Relaxed point defects in Li2AlGaSi4As8 (P-4)

Each is one defect in a periodic cell, named by the atoms that it adds and removes. Nearby atoms may have rearranged, and its site needn't be the most stable one. Unless it was free, the lattice is the bulk crystal's, which may come from another functional.

Li in place of one Si atom (Al4As32Ga4Li9Si15, charge -2, atomic moments summing to 0.5 μB), relaxed in r2SCAN:
64
Lattice="-11.2694 0 0 0 -11.2694 0 -5.6347 -5.6347 10.8764" pbc="T T T"
Li -8.469 -8.492 0.041
Al -5.631 -5.613 0.032
Si -8.46 -2.815 0.011
Si -2.813 -2.83 0.002
Al -11.283 -11.259 0.053
As -6.941 -7.127 1.344
As -9.945 -9.842 1.41
As -4.197 -9.78 1.372
As -1.425 -7.121 1.361
As -9.854 -4.166 1.387
As -4.211 -4.128 1.386
As -7.062 -1.476 1.398
As -1.423 -1.524 1.373
Li -2.823 -11.297 2.698
Li -8.478 -11.239 2.72
Si -11.319 -8.539 2.677
Si -5.569 -8.36 2.695
Li -8.422 -5.703 2.664
Li -2.798 -5.618 2.694
Si -11.264 -2.832 2.723
Si -5.646 -2.814 2.722
As -6.93 -9.829 3.988
As -9.981 -7.055 3.982
As -6.971 -4.268 4.038
As -9.955 -12.655 4.057
As -4.319 -12.655 4.059
As -12.659 -9.882 4.067
As -4.25 -6.984 4.075
As -12.607 -4.238 4.065
Si -11.31 -11.265 5.446
Si -5.648 -11.231 5.43
Ga -8.454 -8.446 5.374
Si -11.274 -5.672 5.427
Ga -8.475 -2.826 5.43
Ga -14.089 -14.075 5.476
Ga -2.834 -8.446 5.451
Si -5.607 -5.623 5.462
As -7.017 -12.617 6.806
As -9.867 -9.935 6.796
As -4.272 -9.887 6.815
As -12.633 -7.029 6.818
As -7.033 -6.976 6.809
As -9.898 -4.322 6.828
As -12.7 -12.562 6.871
As -4.211 -4.316 6.88
Si -8.447 -11.276 8.127
Li -11.292 -14.076 8.172
Li -5.586 -14.034 8.208
Si -14.176 -11.229 8.183
Li -11.228 -8.467 8.188
Li -5.652 -8.439 8.195
Si -14.012 -5.677 8.179
Si -8.444 -5.638 8.151
As -12.695 -15.567 9.456
As -7.121 -15.478 9.471
As -9.788 -12.667 9.47
As -15.394 -12.618 9.51
As -7.147 -9.852 9.488
As -12.769 -9.819 9.488
As -9.748 -7.06 9.503
As -15.421 -7.045 9.506
Al -5.619 -11.288 10.804
Al -11.263 -5.641 10.842
Si -8.454 -14.081 10.861

Ga in place of one As atom (Al4As31Ga5Li8Si16, charge -2), relaxed in r2SCAN:
64
Lattice="-11.2694 0 0 0 -11.2694 0 -5.6347 -5.6347 10.8764" pbc="T T T"
Al -0.004 -11.243 0.001
Si -8.441 -8.407 0.02
Si -8.421 -2.828 0.005
Si -2.818 -2.799 0.001
Al -5.614 -11.224 0.051
As -9.87 -9.739 1.375
As -4.174 -9.714 1.364
As -7.009 -7.087 1.362
As -1.414 -7.105 1.368
As -9.836 -4.145 1.408
As -4.222 -4.125 1.378
As -7.056 -1.463 1.411
As -1.411 -1.484 1.397
Li -8.607 -11.367 2.613
Li -2.849 -11.27 2.716
Si -5.661 -8.483 2.728
Si -11.281 -8.427 2.735
Li -8.449 -5.67 2.74
Li -2.831 -5.63 2.696
Si -11.281 -2.832 2.747
Si -5.626 -2.797 2.744
Ga -7.025 -10.04 3.841
As -4.313 -6.993 4.038
As -9.972 -12.665 4.07
As -4.304 -12.665 4.083
As -12.618 -9.873 4.051
As -9.965 -7.027 4.082
As -12.619 -4.268 4.051
As -6.962 -4.238 4.058
Ga -8.384 -8.607 5.256
Si -5.712 -11.242 5.388
Ga -2.862 -8.45 5.444
Si -11.286 -5.642 5.446
Ga -2.825 -2.831 5.421
Ga -8.44 -14.071 5.46
Si -11.285 -11.266 5.47
Si -5.642 -5.652 5.467
As -12.658 -12.634 6.836
As -4.247 -9.977 6.823
As -9.887 -9.93 6.824
As -12.665 -6.977 6.846
As -7.06 -6.997 6.793
As -9.885 -4.302 6.832
As -4.238 -4.306 6.844
As -7 -12.63 6.862
Si -14.071 -11.263 8.137
Si -8.452 -11.272 8.119
Li -5.615 -8.44 8.144
Si -8.431 -5.642 8.123
Li -11.254 -14.093 8.199
Li -5.596 -14.085 8.191
Li -11.239 -8.438 8.182
Si -14.085 -5.638 8.173
As -12.772 -15.472 9.518
As -7.109 -15.478 9.454
As -15.405 -12.656 9.495
As -9.759 -12.663 9.483
As -12.754 -9.839 9.466
As -7.136 -9.828 9.475
As -15.413 -7.049 9.519
As -9.776 -7.012 9.505
Si -8.419 -14.076 10.845
Al -16.896 -11.236 10.875
Al -11.263 -11.243 10.85

Ga in place of one As atom (Al4As31Ga5Li8Si16, charge -1, atomic moments summing to 0.4 μB), relaxed in r2SCAN:
64
Lattice="-11.2694 0 0 0 -11.2694 0 -5.6347 -5.6347 10.8764" pbc="T T T"
Al -11.264 -11.251 0.016
Al -5.62 -11.247 -0.001
Si -8.446 -2.805 0.024
Si -2.81 -2.807 0.001
As -4.178 -9.749 1.327
As -7.021 -7.079 1.323
As -9.838 -9.754 1.398
As -1.416 -7.116 1.36
As -9.839 -4.144 1.413
As -4.211 -4.145 1.371
As -7.037 -1.461 1.412
As -1.41 -1.485 1.4
Si -5.642 -8.465 2.631
Li -8.49 -11.276 2.727
Li -2.852 -11.271 2.711
Si -11.286 -8.438 2.724
Li -8.444 -5.678 2.727
Li -2.804 -5.629 2.704
Si -11.266 -2.816 2.746
Si -5.621 -2.825 2.729
As -12.616 -9.885 4.042
As -4.319 -7.009 4.002
As -6.973 -4.248 4.044
As -4.292 -12.689 4.065
As -9.948 -12.648 4.074
Ga -6.892 -9.803 4.086
As -9.986 -7.007 4.061
As -12.61 -4.238 4.062
Ga -8.509 -8.535 5.333
Si -5.669 -11.313 5.416
Ga -2.867 -8.463 5.415
Si -5.657 -5.674 5.433
Si -11.299 -5.635 5.45
Ga -2.834 -2.842 5.44
Ga -8.451 -14.094 5.459
Si -11.297 -11.276 5.47
As -12.673 -12.63 6.849
As -4.257 -9.974 6.818
As -9.923 -9.937 6.849
As -12.681 -6.991 6.825
As -7.075 -7.008 6.79
As -9.889 -4.313 6.84
As -4.26 -4.334 6.823
As -7.008 -12.656 6.865
Si -8.445 -11.271 8.114
Li -5.629 -8.446 8.141
Si -8.429 -5.645 8.138
Li -11.261 -14.095 8.191
Li -5.589 -14.103 8.185
Si -14.08 -11.25 8.151
Li -11.263 -8.426 8.181
Si -14.101 -5.655 8.153
As -12.784 -15.485 9.486
As -7.097 -15.483 9.466
As -15.412 -12.659 9.488
As -9.757 -12.67 9.464
As -12.765 -9.81 9.479
As -7.132 -9.835 9.475
As -15.427 -7.054 9.51
As -9.769 -7.035 9.492
Si -8.42 -14.079 10.831
Al -11.254 -11.238 10.827
Si -14.082 -14.056 10.874
Al -16.898 -11.242 10.874

Ga in place of one Li atom (Al4As32Ga5Li7Si16, charge +2), loosely relaxed in r2SCAN:
64
Lattice="-11.2694 0 0 0 -11.2694 0 -5.6347 -5.6347 10.8764" pbc="T T T"
Al -5.676 -11.226 0.034
Al -5.587 -5.665 0.04
Si -2.812 -2.867 0.032
Si -8.452 -2.764 0.024
As -9.851 -9.779 1.361
As -4.201 -9.785 1.394
As -7.056 -7.122 1.388
As -1.407 -7.127 1.355
As -4.213 -4.159 1.42
As -9.827 -4.141 1.383
As -7.04 -1.479 1.405
As -1.428 -1.491 1.38
Li -8.46 -11.256 2.698
Li -2.821 -11.289 2.717
Si -11.264 -8.451 2.691
Si -5.632 -8.455 2.718
Li -2.789 -5.66 2.707
Li -8.429 -5.621 2.714
Si -11.262 -2.816 2.717
Si -5.631 -2.818 2.743
As -9.94 -12.629 4.036
As -12.605 -9.871 4.013
As -6.97 -9.889 4.036
As -9.935 -7.012 4.009
As -4.311 -7.003 4.031
As -12.598 -4.253 4.037
As -4.312 -12.645 4.055
As -6.966 -4.238 4.06
Ga -8.453 -14.068 5.426
Si -11.313 -11.267 5.416
Ga -2.864 -8.498 5.377
Ga -8.408 -8.393 5.38
Si -11.224 -5.623 5.414
Si -5.627 -5.625 5.45
Ga -2.813 -2.816 5.418
Si -5.646 -11.269 5.453
As -12.644 -12.613 6.82
As -7.043 -12.597 6.843
As -9.843 -9.928 6.793
As -4.257 -9.92 6.83
As -12.685 -6.975 6.79
As -7 -6.984 6.833
As -9.882 -4.29 6.82
As -4.211 -4.308 6.827
Si -14.076 -11.267 8.094
Ga -11.261 -8.45 8.145
Si -8.451 -5.639 8.095
Li -11.261 -14.088 8.164
Li -5.62 -14.096 8.204
Si -8.445 -11.278 8.201
Li -5.627 -8.455 8.188
Si -14.082 -5.626 8.193
As -12.755 -15.457 9.484
As -7.162 -15.515 9.481
As -9.789 -12.698 9.491
As -15.38 -12.639 9.483
As -12.745 -9.856 9.509
As -7.126 -9.837 9.492
As -15.413 -7.05 9.487
As -9.788 -7.037 9.512
Si -14.088 -14.071 10.872
Si -8.452 -14.097 10.872
Al -16.887 -11.256 10.872
Al -5.645 -5.634 10.871

Al in place of one As atom (Al5As31Ga4Li8Si16, charge -2), relaxed in r2SCAN:
64
Lattice="-11.2694 0 0 0 -11.2694 0 -5.6347 -5.6347 10.8764" pbc="T T T"
Al -11.264 -11.241 0.015
Si -8.439 -8.391 0.011
Al -11.252 -5.587 0.003
Si -8.395 -2.83 0.013
Si -2.813 -2.791 0.007
Al -5.608 -11.209 0.06
As -4.153 -9.703 1.349
As -7.005 -7.067 1.345
As -9.873 -9.707 1.373
As -1.414 -7.095 1.359
As -9.827 -4.138 1.414
As -4.229 -4.114 1.375
As -1.407 -1.478 1.411
As -7.049 -1.429 1.439
Li -8.724 -11.444 2.53
Li -2.855 -11.265 2.721
Si -5.649 -8.468 2.691
Si -11.287 -8.41 2.739
Li -8.448 -5.672 2.745
Li -2.849 -5.637 2.687
Si -11.283 -2.839 2.756
Si -5.623 -2.786 2.755
Al -7.036 -10.08 3.796
As -4.32 -6.999 4.044
As -12.623 -4.287 4.044
As -9.984 -12.682 4.097
As -4.282 -12.681 4.093
As -12.617 -9.868 4.052
As -9.973 -7.017 4.088
As -6.962 -4.235 4.062
Ga -8.401 -8.606 5.245
Si -5.692 -11.27 5.399
Ga -2.862 -8.449 5.449
Ga -2.813 -2.853 5.422
Ga -8.435 -14.078 5.474
Si -11.291 -11.264 5.477
Si -5.648 -5.657 5.47
Si -11.293 -5.64 5.454
As -12.66 -12.645 6.831
As -4.245 -9.974 6.825
As -9.888 -9.927 6.829
As -7.066 -7.01 6.788
As -9.886 -4.304 6.841
As -4.237 -4.313 6.846
As -6.997 -12.634 6.874
As -12.667 -6.976 6.852
Si -14.071 -11.273 8.129
Si -8.445 -11.262 8.12
Si -8.437 -5.653 8.125
Li -11.249 -14.088 8.205
Li -5.592 -14.092 8.193
Li -11.239 -8.436 8.185
Li -5.603 -8.429 8.152
Si -14.086 -5.639 8.183
As -7.1 -15.493 9.448
As -12.758 -9.846 9.447
As -12.771 -15.466 9.521
As -15.413 -12.651 9.491
As -9.748 -12.657 9.479
As -7.13 -9.817 9.479
As -15.403 -7.047 9.54
As -9.781 -7.012 9.515
Si -8.4 -14.072 10.83
Al -11.256 -11.23 10.832

Al in place of one As atom (Al5As31Ga4Li8Si16, charge -1, atomic moments summing to 0.3 μB), loosely relaxed in r2SCAN:
64
Lattice="-11.2694 0 0 0 -11.2694 0 -5.6347 -5.6347 10.8764" pbc="T T T"
Al -11.262 -11.24 0.021
Al -11.255 -5.595 0.005
Si -8.434 -2.805 0.024
Si -2.8 -2.8 0.009
As -4.158 -9.74 1.315
As -7.015 -7.06 1.308
As -9.843 -9.718 1.393
As -1.411 -7.101 1.363
As -9.829 -4.137 1.422
As -4.204 -4.143 1.375
As -7.007 -1.467 1.404
As -1.403 -1.478 1.411
Li -8.625 -11.407 2.582
Si -5.645 -8.467 2.6
Li -2.852 -11.267 2.715
Si -11.286 -8.418 2.735
Li -8.441 -5.679 2.733
Li -2.826 -5.648 2.714
Si -5.608 -2.826 2.742
Si -11.271 -2.823 2.758
As -12.611 -9.879 4.043
Al -6.971 -9.889 4.001
As -4.341 -7.031 4.008
As -9.96 -12.663 4.103
As -4.275 -12.698 4.077
As -9.992 -6.991 4.076
As -12.619 -4.252 4.06
As -6.971 -4.245 4.05
Ga -8.513 -8.53 5.331
Si -5.661 -11.331 5.426
Ga -2.866 -8.461 5.417
Si -5.659 -5.676 5.437
Ga -2.822 -2.849 5.446
Ga -8.443 -14.095 5.476
Si -11.295 -11.264 5.481
Si -11.304 -5.628 5.46
As -4.259 -9.967 6.815
As -12.683 -6.988 6.831
As -7.073 -7.012 6.789
As -4.256 -4.336 6.824
As -7.004 -12.66 6.886
As -12.671 -12.623 6.851
As -9.922 -9.93 6.865
As -9.888 -4.31 6.851
Si -8.439 -11.263 8.122
Si -14.085 -11.248 8.146
Li -5.62 -8.435 8.149
Si -8.428 -5.651 8.136
Li -11.257 -14.084 8.196
Li -5.58 -14.11 8.192
Li -11.262 -8.418 8.187
Si -14.098 -5.651 8.16
As -12.781 -15.478 9.49
As -7.094 -15.487 9.461
As -15.416 -12.65 9.487
As -9.749 -12.663 9.466
As -12.767 -9.808 9.469
As -7.123 -9.824 9.48
As -15.419 -7.045 9.525
As -9.762 -7.036 9.496
Si -8.403 -14.069 10.825
Al -11.246 -11.223 10.818
Al -11.238 -16.871 10.872
Si -14.077 -14.038 10.868

Al in place of one Li atom (Al5As32Ga4Li7Si16, charge +2), loosely relaxed in r2SCAN:
64
Lattice="-11.2694 0 0 0 -11.2694 0 -5.6347 -5.6347 10.8764" pbc="T T T"
Al -5.675 -11.226 0.035
Al -5.589 -5.665 0.04
Si -2.809 -2.867 0.035
Si -8.455 -2.763 0.027
As -9.85 -9.779 1.362
As -4.201 -9.785 1.394
As -7.056 -7.123 1.388
As -1.407 -7.127 1.356
As -4.213 -4.159 1.419
As -9.828 -4.142 1.385
As -7.04 -1.48 1.406
As -1.426 -1.49 1.38
Li -8.459 -11.256 2.699
Li -2.822 -11.289 2.716
Si -11.264 -8.452 2.691
Si -5.633 -8.455 2.718
Li -2.79 -5.66 2.706
Li -8.427 -5.621 2.713
Si -11.263 -2.816 2.717
Si -5.631 -2.818 2.744
As -9.94 -12.63 4.036
As -12.606 -9.872 4.012
As -6.969 -9.888 4.037
As -9.935 -7.011 4.008
As -4.312 -7.002 4.03
As -12.599 -4.253 4.036
As -4.312 -12.644 4.055
As -6.967 -4.238 4.061
Ga -8.452 -14.067 5.427
Si -11.313 -11.269 5.414
Ga -2.863 -8.496 5.376
Ga -8.408 -8.393 5.379
Si -11.224 -5.621 5.412
Ga -2.814 -2.817 5.419
Si -5.646 -11.268 5.453
Si -5.627 -5.625 5.451
As -12.645 -12.614 6.821
As -7.04 -12.596 6.843
As -9.848 -9.929 6.793
As -4.255 -9.921 6.83
As -12.68 -6.973 6.79
As -7.001 -6.984 6.834
As -9.881 -4.29 6.819
As -4.213 -4.307 6.828
Si -14.079 -11.271 8.096
Si -8.449 -5.635 8.097
Li -11.26 -14.088 8.165
Li -5.621 -14.094 8.199
Si -8.444 -11.278 8.198
Li -5.627 -8.456 8.187
Al -11.261 -8.45 8.152
Si -14.084 -5.626 8.189
As -12.755 -15.46 9.483
As -7.158 -15.51 9.481
As -9.788 -12.696 9.49
As -15.384 -12.645 9.482
As -12.75 -9.855 9.51
As -7.125 -9.837 9.492
As -15.414 -7.049 9.486
As -9.784 -7.037 9.514
Si -14.087 -14.073 10.871
Si -8.452 -14.096 10.872
Al -16.886 -11.257 10.872
Al -5.645 -5.632 10.87

Si in place of one Li atom (Al4As32Ga4Li7Si17, charge +3), loosely relaxed in r2SCAN:
64
Lattice="-11.2694 0 0 0 -11.2694 0 -5.6347 -5.6347 10.8764" pbc="T T T"
Al -5.699 -11.215 0.045
Al -11.242 -5.617 0
Si -2.813 -2.894 0.045
Si -8.451 -2.737 0.033
Al -5.563 -5.673 0.052
As -9.852 -9.775 1.345
As -1.404 -7.131 1.34
As -4.199 -9.793 1.394
As -7.058 -7.114 1.389
As -4.214 -4.164 1.437
As -9.812 -4.139 1.385
As -7.038 -1.474 1.418
As -1.441 -1.49 1.381
Li -2.832 -11.299 2.723
Li -8.469 -11.247 2.69
Si -11.264 -8.451 2.677
Si -5.634 -8.456 2.72
Li -2.78 -5.672 2.7
Li -8.418 -5.613 2.719
Si -11.261 -2.813 2.719
Si -5.633 -2.818 2.754
As -9.939 -12.615 4.04
As -12.609 -9.871 3.994
As -6.982 -9.892 4.039
As -9.932 -7.011 3.992
As -4.304 -7.002 4.031
As -12.6 -4.264 4.036
As -4.319 -12.646 4.067
As -6.965 -4.235 4.073
Ga -8.458 -14.062 5.424
Si -11.339 -11.261 5.407
Ga -2.873 -8.527 5.363
Ga -8.399 -8.363 5.366
Si -11.201 -5.628 5.406
Ga -2.811 -2.821 5.412
Si -5.657 -11.268 5.457
Si -5.62 -5.625 5.451
As -12.641 -12.618 6.811
As -7.071 -12.577 6.846
As -9.864 -9.899 6.815
As -4.267 -9.914 6.828
As -12.661 -7.008 6.815
As -6.99 -6.989 6.832
As -9.887 -4.287 6.812
As -4.183 -4.329 6.827
Si -14.07 -11.262 8.058
Si -8.458 -5.646 8.061
Li -11.26 -14.087 8.156
Li -5.616 -14.096 8.216
Si -8.45 -11.274 8.237
Si -11.257 -8.452 8.151
Li -5.627 -8.456 8.194
Si -14.076 -5.631 8.222
As -7.186 -15.545 9.479
As -12.748 -15.448 9.483
As -9.796 -12.708 9.493
As -15.354 -12.607 9.483
As -12.718 -9.833 9.483
As -7.119 -9.834 9.501
As -15.417 -7.052 9.491
As -9.815 -7.06 9.49
Si -14.084 -14.062 10.869
Si -8.453 -14.107 10.869
Al -5.653 -5.638 10.873

Si in place of one Al atom (Al7As64Ga8Li16Si33, charge +1), relaxed in r2SCAN:
128
Lattice="0 11.2694 -10.8764 11.2694 0 -10.8764 -11.2694 0 -10.8764" pbc="T T T"
Si 0.035 8.473 -29.892
As 1.345 9.894 -28.558
Si 0.005 5.649 -27.195
Ga -2.824 8.456 -27.178
As 1.387 6.978 -25.796
As -1.39 9.928 -25.784
As 4.257 9.937 -25.782
Li 0.007 2.829 -24.472
Li -5.637 8.457 -24.454
Li 0.001 8.448 -24.443
Li 5.635 8.442 -24.446
As 1.482 4.221 -23.148
As -1.494 7.049 -23.136
As 4.139 7.047 -23.135
As -4.142 9.847 -23.143
As 1.491 9.851 -23.139
As 7.126 9.858 -23.146
Si -2.817 8.453 -21.752
Si 2.816 8.455 -21.753
Al -5.625 11.264 -21.756
Si -2.811 2.809 -21.719
Al 0.004 5.644 -21.748
Al 5.634 5.635 -21.744
Si -8.46 8.46 -21.718
As 1.385 1.432 -20.381
As -1.414 4.142 -20.364
As 4.19 4.121 -20.365
As -4.221 7.129 -20.372
As 1.422 7.129 -20.366
As 7.078 7.148 -20.364
As -7.047 9.784 -20.361
As -1.42 9.777 -20.371
As 4.219 9.779 -20.373
As 9.883 9.836 -20.381
Li -2.818 11.267 -19.051
Li 2.82 11.268 -19.052
Li -2.828 0.008 -19.024
Si -5.639 2.822 -19.019
Si -0.036 2.798 -19.016
Si 5.632 2.814 -19.03
Li -2.825 5.631 -19.046
Li 2.81 5.627 -19.042
Si -5.633 8.45 -19.018
Si -0.003 8.453 -19.034
Si 5.635 8.458 -19.03
Li -8.439 11.256 -19.024
As -1.347 1.375 -17.683
As 4.311 1.391 -17.695
As 1.335 4.222 -17.72
As -4.304 4.251 -17.705
As 6.958 4.258 -17.721
As -6.967 7.019 -17.705
As -1.328 7.009 -17.724
As 4.307 7.012 -17.722
As 9.932 7.048 -17.72
As -4.297 9.887 -17.709
As 1.332 9.886 -17.723
As 6.955 9.881 -17.694
Si -5.649 0.007 -16.299
Si -0.001 0 -16.285
Ga -2.836 2.818 -16.302
Ga 2.821 2.815 -16.301
Si -5.635 5.636 -16.306
Si -0.006 5.624 -16.319
Si 5.633 5.636 -16.311
Ga -2.818 8.435 -16.334
Ga 2.814 8.448 -16.341
Ga -8.434 8.451 -16.301
Si -5.623 11.265 -16.299
As -4.258 1.333 -14.907
As 1.388 1.341 -14.909
As 7.049 1.344 -14.914
As -7.022 4.295 -14.923
As -1.388 4.291 -14.921
As 4.252 4.303 -14.914
As 9.872 4.31 -14.94
As -4.247 6.974 -14.923
As 1.396 6.962 -14.94
As 7.016 6.968 -14.915
As -1.379 9.918 -14.945
As 4.219 9.926 -14.913
Si -2.819 0.002 -13.596
Si 2.815 0 -13.596
Li -5.635 2.823 -13.569
Li 0 2.817 -13.567
Li 5.637 2.808 -13.579
Si -8.45 5.636 -13.609
Si -2.821 5.634 -13.609
Si 2.811 5.634 -13.602
Si 8.454 5.637 -13.602
Li -0.007 8.438 -13.595
Si -2.8 11.237 -13.615
As -7.129 1.41 -12.269
As -1.494 1.419 -12.262
As 4.138 1.423 -12.267
As 9.831 1.388 -12.251
As -4.141 4.222 -12.259
As 1.49 4.219 -12.26
As 7.145 4.191 -12.272
As -1.485 7.049 -12.271
As 4.121 7.077 -12.272
As 1.436 9.881 -12.25
Al -0.001 0.001 -10.876
Al 5.623 0.007 -10.88
Si -8.464 2.807 -10.909
Si -2.818 2.817 -10.877
Si 2.816 2.818 -10.875
Al -0.007 5.625 -10.872
Al 5.634 5.634 -10.88
Si -2.808 8.464 -10.91
As -4.22 1.492 -9.495
As 1.418 1.493 -9.493
As 7.047 1.485 -9.483
As -1.423 4.141 -9.49
As 4.22 4.141 -9.496
As 1.413 7.125 -9.485
Si -0.001 2.819 -8.157
Li -2.81 5.638 -8.165
Li 2.827 5.633 -8.168
As -1.335 1.385 -6.846
As 4.295 1.384 -6.834
As 1.325 4.261 -6.846
Si -0.001 0.001 -5.454
Ga -2.817 2.824 -5.464
Ga 2.817 2.836 -5.458
As 1.377 1.352 -4.07
Si 2.796 0.034 -2.739
Si -0.002 -0.001 -0.002

Si in place of one Ga atom (Al8As64Ga7Li16Si33, charge +1), relaxed in r2SCAN:
128
Lattice="0 11.2694 -10.8764 11.2694 0 -10.8764 -11.2694 0 -10.8764" pbc="T T T"
As 1.34 9.883 -28.593
Si 0 5.635 -27.186
As 1.384 6.97 -25.795
As 4.243 9.925 -25.79
As -1.365 9.953 -25.796
Li -0.002 2.815 -24.459
Li -5.64 8.445 -24.452
Li 0.006 8.456 -24.452
Li 5.645 8.448 -24.449
As 1.488 4.217 -23.153
As -1.498 7.06 -23.151
As 4.135 7.062 -23.153
As -4.14 9.847 -23.152
As 1.486 9.876 -23.15
As 7.126 9.852 -23.135
Al 0 5.64 -21.771
Al 5.633 5.651 -21.767
Si -2.818 8.454 -21.756
Si 2.821 8.462 -21.76
Si 8.452 8.454 -21.75
Al -5.637 11.266 -21.771
Si -2.808 2.814 -21.744
Al -5.631 5.633 -21.737
As 1.428 1.478 -20.389
As -1.396 4.15 -20.36
As 4.206 4.158 -20.39
As -4.211 7.132 -20.363
As 1.41 7.134 -20.382
As 7.052 7.126 -20.37
As -7.045 9.772 -20.383
As -1.424 9.774 -20.364
As 4.213 9.784 -20.368
As 9.852 9.78 -20.371
Li 2.816 5.637 -19.052
Li -8.45 11.264 -19.052
Si -5.637 2.818 -19.022
Si 0.013 2.785 -19.041
Si 5.618 2.852 -19.041
Li -2.815 5.628 -19.045
Si -5.639 8.453 -19.028
Si 0.002 8.454 -19.028
Si 5.634 8.453 -19.036
Li 2.819 11.266 -19.035
Li 8.452 11.257 -19.039
As -1.338 1.391 -17.715
As 4.257 1.427 -17.682
As 1.376 4.208 -17.683
As 6.97 4.245 -17.715
As -4.307 4.256 -17.712
As -6.965 7.021 -17.707
As -1.315 6.998 -17.716
As 4.293 7.023 -17.718
As 9.943 7.024 -17.708
As -4.322 9.907 -17.715
As 1.328 9.885 -17.706
As 6.959 9.881 -17.707
Si -5.636 0.003 -16.31
Si 0.007 0.013 -16.343
Si 5.628 0.003 -16.274
Ga -2.83 2.825 -16.321
Si 2.817 2.818 -16.315
Si -5.635 5.636 -16.307
Si 0.007 5.633 -16.275
Si 5.627 5.625 -16.343
Ga -8.459 8.439 -16.317
Ga -2.818 8.453 -16.313
Ga 2.823 8.466 -16.317
Ga 8.451 8.453 -16.32
As -4.244 1.337 -14.925
As 7.027 1.343 -14.914
As 1.431 1.383 -14.942
As -7.022 4.298 -14.923
As -1.393 4.293 -14.913
As 4.203 4.252 -14.942
As 9.878 4.299 -14.923
As -4.243 6.968 -14.922
As 1.392 6.98 -14.915
As 6.999 6.952 -14.92
As -1.393 9.938 -14.921
As 4.25 9.936 -14.918
Si -2.816 0.005 -13.604
Si 2.853 0.014 -13.587
Si 8.452 0.001 -13.591
Li -5.632 2.816 -13.583
Li -0.004 2.818 -13.567
Li 5.64 2.814 -13.566
Si -8.452 5.635 -13.608
Si -2.82 5.637 -13.592
Si 2.78 5.622 -13.587
Si 8.448 5.632 -13.603
Li -0.009 8.452 -13.574
As -7.126 1.419 -12.277
As -1.499 1.414 -12.252
As 9.782 1.421 -12.263
As -4.15 4.215 -12.264
As 7.131 4.221 -12.252
As 4.147 7.029 -12.273
As -1.493 7.053 -12.259
As 1.497 9.842 -12.276
As 4.157 1.428 -12.241
As 1.476 4.207 -12.242
Al -0.006 0.004 -10.86
Al 5.65 0.001 -10.858
Si -8.453 2.819 -10.897
Si -2.828 2.823 -10.868
Si 2.817 2.818 -10.855
Al -0.017 5.635 -10.859
Si 2.814 8.445 -10.884
Al 0 11.254 -10.891
As -4.24 1.486 -9.483
As 1.417 1.489 -9.479
As 7.063 1.497 -9.477
As -1.429 4.138 -9.479
As 4.217 4.147 -9.481
As 1.422 7.121 -9.492
Li -2.819 0.004 -8.168
Li -2.815 5.643 -8.164
Li 2.818 5.634 -8.158
Si 0 8.453 -8.16
Si -0.001 2.82 -8.145
As -1.33 1.38 -6.836
As 4.302 1.385 -6.832
As 1.33 4.252 -6.831
Si 0 0.003 -5.431
Ga -2.806 2.812 -5.444
Ga 2.817 2.818 -5.442
As 1.387 1.338 -4.047
Si 2.814 0.002 -2.731
